Relaxed structures from a DFT study of the fcc Cu(111) / 12 H atoms per nm² / fcc Cu(111) junction

They can include metastable forms and reference structures, such as a clean host or a free molecule. Learned potentials proposed many of the starting structures, and made any amorphous part.

One of the parted halves (Cu60H3), relaxed in r2SCAN with the first 24 atoms held:
63
Lattice="8.7588 0 0 -4.3794 7.5854 0 0 0 32" pbc="T T F"
Cu 2.92 0 6.5
Cu 7.299 0 6.5
Cu 0.73 1.264 6.5
Cu 5.109 1.264 6.5
Cu -1.46 2.528 6.5
Cu 2.92 2.528 6.5
Cu 0.73 3.793 6.5
Cu 5.109 3.793 6.5
Cu -1.46 5.057 6.5
Cu 2.92 5.057 6.5
Cu -3.65 6.321 6.5
Cu 0.73 6.321 6.5
Cu 1.46 0 8.564
Cu 5.839 0 8.564
Cu -0.73 1.264 8.564
Cu 3.65 1.264 8.564
Cu 1.46 2.528 8.564
Cu 5.839 2.528 8.564
Cu -0.73 3.793 8.564
Cu 3.65 3.793 8.564
Cu -2.92 5.057 8.564
Cu 1.46 5.057 8.564
Cu -0.73 6.321 8.564
Cu 3.65 6.321 8.564
Cu 4.377 0.003 10.605
Cu 8.753 0.002 10.615
Cu 2.181 1.264 10.629
Cu 6.569 1.266 10.624
Cu 0.006 2.53 10.629
Cu 4.383 2.534 10.629
Cu -2.191 3.798 10.614
Cu 2.189 3.793 10.621
Cu 0 5.06 10.62
Cu 4.375 5.051 10.627
Cu -2.192 6.322 10.623
Cu 2.186 6.323 10.62
Cu 0.718 1.248 12.713
Cu 5.111 1.254 12.679
Cu -1.457 2.534 12.66
Cu 2.919 2.533 12.661
Cu 0.735 3.807 12.683
Cu 5.136 3.796 12.713
Cu -1.446 5.067 12.681
Cu 2.907 5.065 12.677
Cu 0.719 6.342 12.687
Cu 5.104 6.324 12.655
Cu -1.448 7.581 12.677
Cu 2.906 7.582 12.681
Cu 3.622 1.308 14.685
Cu 1.451 2.538 14.706
Cu -0.724 3.772 14.69
Cu 3.642 3.803 14.697
Cu 3.659 6.306 14.686
Cu 5.824 0.003 14.835
Cu 8.021 1.253 14.76
Cu 5.835 2.528 14.758
Cu -2.909 5.056 14.756
Cu 1.451 5.073 14.757
Cu -0.728 6.335 14.837
Cu -2.92 7.583 14.753
H 6.578 1.297 15.702
H -2.225 6.319 15.697
H 0.746 6.299 15.744

One of the parted halves (Cu59H5), relaxed in r2SCAN with the first 24 atoms held:
64
Lattice="8.7588 0 0 -4.3794 7.5854 0 0 0 32" pbc="T T F"
Cu 0.015 0.002 23.15
Cu 4.395 0.002 23.15
Cu 2.205 1.266 23.15
Cu 6.585 1.266 23.15
Cu 0.015 2.531 23.15
Cu 4.395 2.531 23.15
Cu -2.174 3.795 23.15
Cu 2.205 3.795 23.15
Cu 0.015 5.059 23.15
Cu 4.395 5.059 23.15
Cu -2.174 6.323 23.15
Cu 2.205 6.323 23.15
Cu 2.935 0.002 25.214
Cu 7.314 0.002 25.214
Cu 0.745 1.266 25.214
Cu 5.125 1.266 25.214
Cu -1.444 2.531 25.214
Cu 2.935 2.531 25.214
Cu 0.745 3.795 25.214
Cu 5.125 3.795 25.214
Cu -1.444 5.059 25.214
Cu 2.935 5.059 25.214
Cu -3.634 6.323 25.214
Cu 0.745 6.323 25.214
H -1.446 2.567 15.997
H 1.463 2.582 16.031
H -2.87 5.059 16.042
H 1.461 7.534 16.03
H -1.445 7.551 15.997
Cu 4.378 0.028 16.928
Cu 2.186 1.26 16.902
Cu 6.565 1.273 16.902
Cu -0.001 2.504 16.929
Cu -2.184 3.784 16.945
Cu -2.183 6.333 16.946
Cu 2.198 3.786 16.998
Cu 4.4 5.059 16.976
Cu 2.197 6.331 16.999
Cu 4.367 2.556 17.057
Cu 4.367 7.561 17.057
Cu 2.926 0 19.018
Cu 0.735 1.276 19.036
Cu 5.115 1.257 19.036
Cu -1.454 2.532 19.019
Cu 0.705 3.816 19.008
Cu -1.444 5.059 19.008
Cu 2.913 5.059 18.99
Cu 0.705 6.301 19.008
Cu 7.3 0.011 19.06
Cu 2.921 2.521 19.06
Cu 5.126 3.789 19.06
Cu -3.633 6.329 19.06
Cu 1.471 0.008 21.101
Cu -0.72 1.268 21.1
Cu 3.659 1.264 21.1
Cu 1.465 2.538 21.086
Cu 5.85 2.525 21.101
Cu -0.723 3.794 21.089
Cu 3.657 3.801 21.092
Cu -2.908 5.059 21.094
Cu 1.471 5.059 21.081
Cu -0.723 6.324 21.089
Cu 3.657 6.317 21.092
Cu 1.465 7.58 21.085

One of the parted halves (Cu60H4), relaxed in r2SCAN with the first 24 atoms held:
64
Lattice="8.7588 0 0 -4.3794 7.5854 0 0 0 32" pbc="T T F"
Cu 2.92 0 6.5
Cu 7.299 0 6.5
Cu 0.73 1.264 6.5
Cu 5.109 1.264 6.5
Cu -1.46 2.528 6.5
Cu 2.92 2.528 6.5
Cu 0.73 3.793 6.5
Cu 5.109 3.793 6.5
Cu -1.46 5.057 6.5
Cu 2.92 5.057 6.5
Cu -3.65 6.321 6.5
Cu 0.73 6.321 6.5
Cu 1.46 0 8.564
Cu 5.839 0 8.564
Cu -0.73 1.264 8.564
Cu 3.65 1.264 8.564
Cu 1.46 2.528 8.564
Cu 5.839 2.528 8.564
Cu -0.73 3.793 8.564
Cu 3.65 3.793 8.564
Cu -2.92 5.057 8.564
Cu 1.46 5.057 8.564
Cu -0.73 6.321 8.564
Cu 3.65 6.321 8.564
Cu 4.381 0.007 10.607
Cu 2.185 1.268 10.632
Cu 6.573 1.265 10.625
Cu 0.005 2.529 10.634
Cu 4.382 2.53 10.622
Cu -2.184 3.797 10.609
Cu 2.189 3.793 10.621
Cu 0 5.059 10.626
Cu 4.376 5.055 10.621
Cu -2.19 6.322 10.625
Cu 2.189 6.319 10.624
Cu 4.378 7.583 10.617
Cu 0.721 1.244 12.706
Cu 5.118 1.267 12.693
Cu 2.932 2.54 12.673
Cu 7.293 2.537 12.674
Cu 0.737 3.805 12.676
Cu 5.138 3.795 12.679
Cu -1.457 5.063 12.695
Cu 2.92 5.054 12.688
Cu 0.721 6.342 12.68
Cu 5.109 6.311 12.671
Cu -1.445 7.583 12.67
Cu 2.91 7.579 12.674
Cu 3.612 1.283 14.681
Cu 1.464 2.535 14.696
Cu -0.693 3.772 14.686
Cu 3.659 3.802 14.744
Cu 1.464 5.072 14.747
Cu 3.652 6.326 14.684
Cu -2.922 7.577 14.749
Cu 5.822 0.008 14.824
Cu 8.024 1.259 14.75
Cu 5.837 2.532 14.82
Cu -2.905 5.046 14.82
Cu -0.725 6.323 14.825
H 6.596 1.268 15.714
H 5.083 3.792 15.723
H -2.207 6.342 15.71
H 0.751 6.301 15.724

One of the parted halves (Cu59H4), relaxed in r2SCAN with the first 24 atoms held:
63
Lattice="8.7588 0 0 -4.3794 7.5854 0 0 0 32" pbc="T T F"
Cu 0.015 0.002 23.15
Cu 4.395 0.002 23.15
Cu 2.205 1.266 23.15
Cu 6.585 1.266 23.15
Cu 0.015 2.531 23.15
Cu 4.395 2.531 23.15
Cu -2.174 3.795 23.15
Cu 2.205 3.795 23.15
Cu 0.015 5.059 23.15
Cu 4.395 5.059 23.15
Cu -2.174 6.323 23.15
Cu 2.205 6.323 23.15
Cu 2.935 0.002 25.214
Cu 7.314 0.002 25.214
Cu 0.745 1.266 25.214
Cu 5.125 1.266 25.214
Cu -1.444 2.531 25.214
Cu 2.935 2.531 25.214
Cu 0.745 3.795 25.214
Cu 5.125 3.795 25.214
Cu -1.444 5.059 25.214
Cu 2.935 5.059 25.214
Cu -3.634 6.323 25.214
Cu 0.745 6.323 25.214
H 1.433 2.588 16.033
H -2.865 5.04 16.045
H 1.466 7.544 16.047
H -1.447 7.553 15.975
Cu 4.372 0.022 16.92
Cu 2.194 1.266 16.884
Cu -2.197 6.344 16.93
Cu 6.559 1.259 16.968
Cu 0.009 2.513 16.991
Cu -2.187 3.795 16.992
Cu 2.21 3.782 16.987
Cu 4.398 5.068 16.966
Cu 2.196 6.326 16.996
Cu 8.734 0.004 17.053
Cu 4.398 2.559 17.052
Cu 2.922 0.001 19.008
Cu 0.743 1.266 19.049
Cu -1.457 2.534 18.985
Cu 2.917 2.52 19.05
Cu 0.715 3.827 19.018
Cu -1.438 5.072 19.012
Cu 2.916 5.057 18.983
Cu 0.707 6.311 19.01
Cu 5.098 1.252 19.051
Cu 5.115 3.793 19.074
Cu -3.632 6.327 19.052
Cu 2.923 7.584 19.076
Cu 1.471 0.005 21.104
Cu -0.722 1.272 21.095
Cu 3.655 1.264 21.104
Cu 1.463 2.54 21.085
Cu 5.854 2.524 21.097
Cu -0.727 3.792 21.081
Cu 3.653 3.8 21.095
Cu -2.905 5.058 21.092
Cu 1.474 5.062 21.083
Cu -0.722 6.327 21.091
Cu 3.66 6.314 21.096
Cu 1.466 7.582 21.091

One of the parted halves (Cu60H2), relaxed in r2SCAN with the first 24 atoms held:
62
Lattice="8.7588 0 0 -4.3794 7.5854 0 0 0 32" pbc="T T F"
Cu 2.92 0 6.5
Cu 7.299 0 6.5
Cu 0.73 1.264 6.5
Cu 5.109 1.264 6.5
Cu -1.46 2.528 6.5
Cu 2.92 2.528 6.5
Cu 0.73 3.793 6.5
Cu 5.109 3.793 6.5
Cu -1.46 5.057 6.5
Cu 2.92 5.057 6.5
Cu -3.65 6.321 6.5
Cu 0.73 6.321 6.5
Cu 1.46 0 8.564
Cu 5.839 0 8.564
Cu -0.73 1.264 8.564
Cu 3.65 1.264 8.564
Cu 1.46 2.528 8.564
Cu 5.839 2.528 8.564
Cu -0.73 3.793 8.564
Cu 3.65 3.793 8.564
Cu -2.92 5.057 8.564
Cu 1.46 5.057 8.564
Cu -0.73 6.321 8.564
Cu 3.65 6.321 8.564
Cu 4.38 0.001 10.632
Cu 2.2 1.261 10.621
Cu 6.577 1.269 10.619
Cu 0.004 2.529 10.617
Cu 4.386 2.532 10.626
Cu -2.184 3.785 10.626
Cu 2.194 3.798 10.637
Cu 0.011 5.057 10.618
Cu 4.384 5.057 10.616
Cu -2.184 6.325 10.612
Cu 2.193 6.32 10.62
Cu -4.372 7.583 10.623
Cu -1.448 5.058 12.643
Cu 7.311 0.002 12.661
Cu 0.744 1.265 12.667
Cu 5.123 1.268 12.67
Cu -1.432 2.521 12.72
Cu 2.931 2.528 12.668
Cu 0.729 3.797 12.689
Cu 5.13 3.801 12.687
Cu 2.944 5.076 12.697
Cu -3.626 6.312 12.684
Cu 0.732 6.317 12.685
Cu -1.465 7.575 12.717
Cu 3.649 1.266 14.713
Cu 5.835 2.501 14.716
Cu 1.478 2.552 14.703
Cu 3.669 3.794 14.712
Cu 1.495 5.063 14.71
Cu 1.443 7.581 14.697
Cu 1.453 0.023 14.769
Cu -0.726 1.264 14.772
Cu -0.718 3.798 14.772
Cu -2.891 5.035 14.758
Cu -0.729 6.307 14.764
Cu 3.664 6.329 14.763
H 0.007 0.01 15.706
H -1.452 5.047 15.714

One of the parted halves (Cu59H6), relaxed in r2SCAN with the first 24 atoms held:
65
Lattice="8.7588 0 0 -4.3794 7.5854 0 0 0 32" pbc="T T F"
Cu 0.015 0.002 23.15
Cu 4.395 0.002 23.15
Cu 2.205 1.266 23.15
Cu 6.585 1.266 23.15
Cu 0.015 2.531 23.15
Cu 4.395 2.531 23.15
Cu -2.174 3.795 23.15
Cu 2.205 3.795 23.15
Cu 0.015 5.059 23.15
Cu 4.395 5.059 23.15
Cu -2.174 6.323 23.15
Cu 2.205 6.323 23.15
Cu 2.935 0.002 25.214
Cu 7.314 0.002 25.214
Cu 0.745 1.266 25.214
Cu 5.125 1.266 25.214
Cu -1.444 2.531 25.214
Cu 2.935 2.531 25.214
Cu 0.745 3.795 25.214
Cu 5.125 3.795 25.214
Cu -1.444 5.059 25.214
Cu 2.935 5.059 25.214
Cu -3.634 6.323 25.214
Cu 0.745 6.323 25.214
H -1.446 2.564 16.009
H 1.456 2.565 16.026
H -2.851 5.059 16.028
H 2.865 5.059 16.012
H -1.445 7.554 16.009
H 1.455 7.553 16.025
Cu 4.38 0.011 16.938
Cu 2.195 1.265 16.911
Cu 6.575 1.268 16.911
Cu 0.001 2.522 16.939
Cu 4.385 5.059 16.903
Cu 2.207 3.792 16.952
Cu 6.568 3.784 16.952
Cu -2.191 6.334 16.952
Cu 2.207 6.326 16.952
Cu 0.005 0.002 17.059
Cu 4.384 2.531 17.059
Cu 7.295 0.002 19.046
Cu 0.734 1.275 19.043
Cu 5.114 1.258 19.043
Cu -1.455 2.536 19.027
Cu 2.916 2.531 19.046
Cu 0.719 3.818 19.002
Cu 5.115 3.799 19.044
Cu -1.435 5.059 19.005
Cu 2.913 5.059 19.025
Cu -3.644 6.319 19.044
Cu 0.719 6.3 19.002
Cu -1.455 7.582 19.026
Cu 1.468 0.004 21.096
Cu -0.724 1.266 21.097
Cu 3.656 1.266 21.097
Cu 1.464 2.536 21.089
Cu 5.847 2.529 21.096
Cu -0.721 3.796 21.087
Cu 3.658 3.798 21.097
Cu -2.906 5.059 21.088
Cu 1.466 5.059 21.088
Cu -0.721 6.322 21.087
Cu 3.658 6.321 21.097
Cu 1.464 7.582 21.089

One of the parted halves (Cu60H3), relaxed in r2SCAN with the first 24 atoms held:
63
Lattice="8.7588 0 0 -4.3794 7.5854 0 0 0 32" pbc="T T F"
Cu 2.92 0 6.5
Cu 7.299 0 6.5
Cu 0.73 1.264 6.5
Cu 5.109 1.264 6.5
Cu -1.46 2.528 6.5
Cu 2.92 2.528 6.5
Cu 0.73 3.793 6.5
Cu 5.109 3.793 6.5
Cu -1.46 5.057 6.5
Cu 2.92 5.057 6.5
Cu -3.65 6.321 6.5
Cu 0.73 6.321 6.5
Cu 1.46 0 8.564
Cu 5.839 0 8.564
Cu -0.73 1.264 8.564
Cu 3.65 1.264 8.564
Cu 1.46 2.528 8.564
Cu 5.839 2.528 8.564
Cu -0.73 3.793 8.564
Cu 3.65 3.793 8.564
Cu -2.92 5.057 8.564
Cu 1.46 5.057 8.564
Cu -0.73 6.321 8.564
Cu 3.65 6.321 8.564
Cu 4.379 0.001 10.622
Cu 2.193 1.262 10.614
Cu 6.573 1.266 10.614
Cu 0 2.528 10.622
Cu 4.373 2.534 10.629
Cu -2.19 3.794 10.619
Cu 2.19 3.788 10.631
Cu 0.001 5.057 10.606
Cu 4.377 5.056 10.621
Cu -2.191 6.318 10.619
Cu 2.189 6.326 10.632
Cu 4.372 7.579 10.629
Cu 7.288 0.02 12.714
Cu 0.731 1.259 12.656
Cu 5.112 1.268 12.656
Cu -1.456 2.54 12.681
Cu 2.91 2.507 12.712
Cu 0.72 3.797 12.678
Cu 5.122 3.804 12.679
Cu -1.435 5.055 12.69
Cu 2.921 5.057 12.661
Cu -3.638 6.31 12.679
Cu 0.719 6.314 12.678
Cu -1.456 7.571 12.68
Cu 1.433 0.002 14.685
Cu 5.812 2.523 14.685
Cu 3.657 3.792 14.699
Cu 1.504 5.055 14.684
Cu 3.656 6.32 14.701
Cu 3.637 1.25 14.758
Cu 8.015 1.274 14.762
Cu 1.451 2.528 14.753
Cu -0.727 3.8 14.837
Cu -2.91 5.056 14.758
Cu -0.727 6.309 14.834
Cu 1.453 7.583 14.755
H 4.393 0.019 15.703
H 0.012 2.505 15.704
H -1.491 5.056 15.746

One of the parted halves (Cu59H5), relaxed in r2SCAN with the first 24 atoms held:
64
Lattice="8.7588 0 0 -4.3794 7.5854 0 0 0 32" pbc="T T F"
Cu 0.015 0.002 23.15
Cu 4.395 0.002 23.15
Cu 2.205 1.266 23.15
Cu 6.585 1.266 23.15
Cu 0.015 2.531 23.15
Cu 4.395 2.531 23.15
Cu -2.174 3.795 23.15
Cu 2.205 3.795 23.15
Cu 0.015 5.059 23.15
Cu 4.395 5.059 23.15
Cu -2.174 6.323 23.15
Cu 2.205 6.323 23.15
Cu 2.935 0.002 25.214
Cu 7.314 0.002 25.214
Cu 0.745 1.266 25.214
Cu 5.125 1.266 25.214
Cu -1.444 2.531 25.214
Cu 2.935 2.531 25.214
Cu 0.745 3.795 25.214
Cu 5.125 3.795 25.214
Cu -1.444 5.059 25.214
Cu 2.935 5.059 25.214
Cu -3.634 6.323 25.214
Cu 0.745 6.323 25.214
H -1.446 2.567 15.997
H 1.462 2.583 16.031
H -2.871 5.059 16.042
H 1.461 7.534 16.03
H -1.445 7.551 15.997
Cu 4.378 0.028 16.928
Cu 2.186 1.26 16.902
Cu 6.565 1.273 16.902
Cu -0.002 2.504 16.929
Cu -2.184 3.784 16.945
Cu -2.184 6.333 16.946
Cu 2.197 3.787 16.998
Cu 4.4 5.059 16.976
Cu 2.197 6.332 16.999
Cu 4.367 2.556 17.057
Cu 4.367 7.561 17.057
Cu 2.925 0 19.018
Cu 0.735 1.276 19.036
Cu 5.114 1.257 19.036
Cu -1.454 2.532 19.019
Cu 0.705 3.816 19.008
Cu -1.444 5.059 19.009
Cu 2.912 5.059 18.99
Cu 0.704 6.301 19.008
Cu 7.3 0.011 19.06
Cu 2.92 2.521 19.06
Cu 5.126 3.789 19.06
Cu -3.633 6.329 19.06
Cu 1.471 0.008 21.101
Cu -0.72 1.268 21.1
Cu 3.659 1.264 21.1
Cu 1.465 2.538 21.086
Cu 5.85 2.525 21.101
Cu -0.723 3.794 21.089
Cu 3.657 3.801 21.092
Cu -2.908 5.059 21.094
Cu 1.471 5.059 21.081
Cu -0.724 6.324 21.089
Cu 3.657 6.317 21.092
Cu 1.465 7.58 21.085

One of the parted halves (Cu60H4), relaxed in r2SCAN with the first 24 atoms held:
64
Lattice="8.7588 0 0 -4.3794 7.5854 0 0 0 32" pbc="T T F"
Cu 2.92 0 6.5
Cu 7.299 0 6.5
Cu 0.73 1.264 6.5
Cu 5.109 1.264 6.5
Cu -1.46 2.528 6.5
Cu 2.92 2.528 6.5
Cu 0.73 3.793 6.5
Cu 5.109 3.793 6.5
Cu -1.46 5.057 6.5
Cu 2.92 5.057 6.5
Cu -3.65 6.321 6.5
Cu 0.73 6.321 6.5
Cu 1.46 0 8.564
Cu 5.839 0 8.564
Cu -0.73 1.264 8.564
Cu 3.65 1.264 8.564
Cu 1.46 2.528 8.564
Cu 5.839 2.528 8.564
Cu -0.73 3.793 8.564
Cu 3.65 3.793 8.564
Cu -2.92 5.057 8.564
Cu 1.46 5.057 8.564
Cu -0.73 6.321 8.564
Cu 3.65 6.321 8.564
Cu 4.377 0.001 10.616
Cu 8.758 0 10.624
Cu 2.192 1.263 10.615
Cu 6.569 1.27 10.625
Cu -0.006 2.525 10.622
Cu 4.382 2.531 10.625
Cu -2.18 3.791 10.625
Cu 2.198 3.796 10.623
Cu 0.002 5.057 10.625
Cu 4.373 5.061 10.624
Cu -2.188 6.323 10.616
Cu 2.188 6.316 10.625
Cu 2.924 0.002 12.712
Cu 7.296 0.001 12.652
Cu 0.745 1.256 12.674
Cu 5.1 1.26 12.675
Cu -1.454 2.53 12.737
Cu 2.926 2.518 12.676
Cu 0.736 3.789 12.652
Cu 5.117 3.799 12.653
Cu -1.451 5.07 12.678
Cu 2.926 5.058 12.736
Cu -3.635 6.332 12.675
Cu 0.721 6.327 12.676
Cu 5.865 0.002 14.673
Cu 1.447 2.551 14.672
Cu 5.828 5.037 14.674
Cu 1.469 0.002 14.834
Cu -0.718 1.263 14.754
Cu 3.648 1.26 14.83
Cu 5.836 2.521 14.752
Cu -0.731 3.802 14.76
Cu 3.647 3.784 14.755
Cu 1.455 5.066 14.751
Cu -0.729 6.33 14.83
Cu 3.662 6.325 14.752
H 8.731 0.002 15.696
H 4.395 2.554 15.697
H 0.017 5.036 15.699
H 2.929 0.002 15.763

One of the parted halves (Cu59H4), relaxed in r2SCAN with the first 24 atoms held:
63
Lattice="8.7588 0 0 -4.3794 7.5854 0 0 0 32" pbc="T T F"
Cu 0.015 0.002 23.15
Cu 4.395 0.002 23.15
Cu 2.205 1.266 23.15
Cu 6.585 1.266 23.15
Cu 0.015 2.531 23.15
Cu 4.395 2.531 23.15
Cu -2.174 3.795 23.15
Cu 2.205 3.795 23.15
Cu 0.015 5.059 23.15
Cu 4.395 5.059 23.15
Cu -2.174 6.323 23.15
Cu 2.205 6.323 23.15
Cu 2.935 0.002 25.214
Cu 7.314 0.002 25.214
Cu 0.745 1.266 25.214
Cu 5.125 1.266 25.214
Cu -1.444 2.531 25.214
Cu 2.935 2.531 25.214
Cu 0.745 3.795 25.214
Cu 5.125 3.795 25.214
Cu -1.444 5.059 25.214
Cu 2.935 5.059 25.214
Cu -3.634 6.323 25.214
Cu 0.745 6.323 25.214
H -1.464 2.582 16.04
H 1.453 2.572 16
H 2.876 5.088 16.038
H -1.422 7.528 16.029
Cu 2.195 1.269 16.886
Cu 0.005 2.52 16.932
Cu 2.209 3.79 16.939
Cu 4.374 0.028 17.003
Cu 6.587 1.279 16.969
Cu 4.409 2.534 17.021
Cu -2.188 3.795 17.004
Cu 4.37 5.055 16.969
Cu -2.202 6.347 17.002
Cu 2.199 6.328 17
Cu 4.37 7.568 17.019
Cu 7.29 0.004 19.026
Cu 0.735 1.272 19.03
Cu 5.116 1.259 19.032
Cu 2.918 2.529 19.03
Cu 0.72 3.815 19
Cu 5.114 3.805 19.029
Cu -1.438 5.064 18.993
Cu -3.644 6.317 19.032
Cu 0.717 6.304 18.992
Cu 2.914 0.016 19.068
Cu -1.428 2.542 19.067
Cu 2.895 5.038 19.066
Cu 1.461 0.002 21.101
Cu -0.721 1.261 21.098
Cu 3.662 1.272 21.102
Cu 1.467 2.536 21.092
Cu 5.848 2.531 21.083
Cu -0.719 3.803 21.094
Cu 3.664 3.793 21.101
Cu -2.905 5.059 21.092
Cu 1.459 5.061 21.097
Cu -0.72 6.323 21.079
Cu 3.659 6.322 21.083
Cu 1.467 7.583 21.091
